Relaxed crystal structures

BiBr3 (C2/m), relaxed in PBE:
{"group": "C2/m", "cell": {"a": 7.403, "b": 12.817, "c": 7.672, "beta": 106.34}, "sites": [["Bi", "4g", 0, 0.1668, 0], ["Br", "4i", 0.2044, 0, 0.2288], ["Br", "8j", 0.2467, 0.3199, 0.228]]}

BiTeCl (P63mc), relaxed in PBE:
{"group": "P6_3mc", "cell": {"a": 4.306, "c": 13.976}, "sites": [["Cl", "2a", 0, 0, 0.128], ["Bi", "2b", "2/3", "1/3", 0.2465], ["Te", "2b", "1/3", "2/3", 0.3724]]}

YBiTe3 (R3m), relaxed in PBE:
{"group": "R3m", "cell": {"a": 4.408, "c": 32.152}, "sites": [["Te", "3a", 0, 0, 0], ["Bi", "3a", 0, 0, 0.4011], ["Te", "3a", 0, 0, 0.7871], ["Y", "3a", 0, 0, 0.6063], ["Te", "3a", 0, 0, 0.223]]}

YBi (Fm-3m), relaxed in PBE:
{"group": "Fm-3m", "cell": {"a": 6.333}, "sites": [["Y", "4a", 0, 0, 0], ["Bi", "4b", 0.5, 0.5, 0.5]]}

Y5Bi3Br6 (P31m), relaxed in PBE:
{"group": "P31m", "cell": {"a": 7.514, "c": 10.668}, "sites": [["Bi", "3c", 0.3209, 0, 0.5], ["Y", "3c", 0.663, 0, 0.6687], ["Y", "2b", "1/3", "2/3", 0.328], ["Br", "3c", 0.613, 0, 0.1773], ["Br", "1a", 0, 0, 0.8209], ["Br", "2b", "1/3", "2/3", 0.8238]]}

Y2Te3 (R-3m), relaxed in PBE:
{"group": "R-3m", "cell": {"a": 4.389, "c": 33.128}, "sites": [["Y", "6c", 0, 0, 0.394], ["Te", "3a", 0, 0, 0], ["Te", "6c", 0, 0, 0.225]]}

Y3BiTe6 (Pm), relaxed in PBE:
{"group": "Pm", "cell": {"a": 7.621, "b": 4.385, "c": 11.26, "beta": 103.13}, "sites": [["Te", "1a", 0, 0, 0], ["Te", "1b", 0.4997, 0.5, -0.0013], ["Y", "1a", 0.6066, 0, 0.8196], ["Y", "1b", 0.1066, 0.5, 0.8175], ["Te", "1a", 0.2246, 0, 0.6728], ["Te", "1b", 0.726, 0.5, 0.6748], ["Bi", "1a", 0.4076, 0, 0.21], ["Y", "1b", 0.8829, 0.5, 0.1696], ["Te", "1a", 0.7946, 0, 0.3359], ["Te", "1b", 0.2658, 0.5, 0.3463]]}

LaBiTe3 (R3m), relaxed in PBE:
{"group": "R3m", "cell": {"a": 4.55, "c": 32.362}, "sites": [["Te", "3a", 0, 0, 0], ["Bi", "3a", 0, 0, 0.3985], ["Te", "3a", 0, 0, 0.7823], ["La", "3a", 0, 0, 0.6026], ["Te", "3a", 0, 0, 0.217]]}

Y3BiTe3 (R3m), relaxed in PBE:
{"group": "R3m", "cell": {"a": 4.426, "c": 43.772}, "sites": [["Y", "3a", 0, 0, 0], ["Bi", "3a", 0, 0, 0.706], ["Y", "3a", 0, 0, 0.4193], ["Te", "3a", 0, 0, 0.1217], ["Te", "3a", 0, 0, 0.289], ["Y", "3a", 0, 0, 0.5764], ["Te", "3a", 0, 0, 0.8744]]}
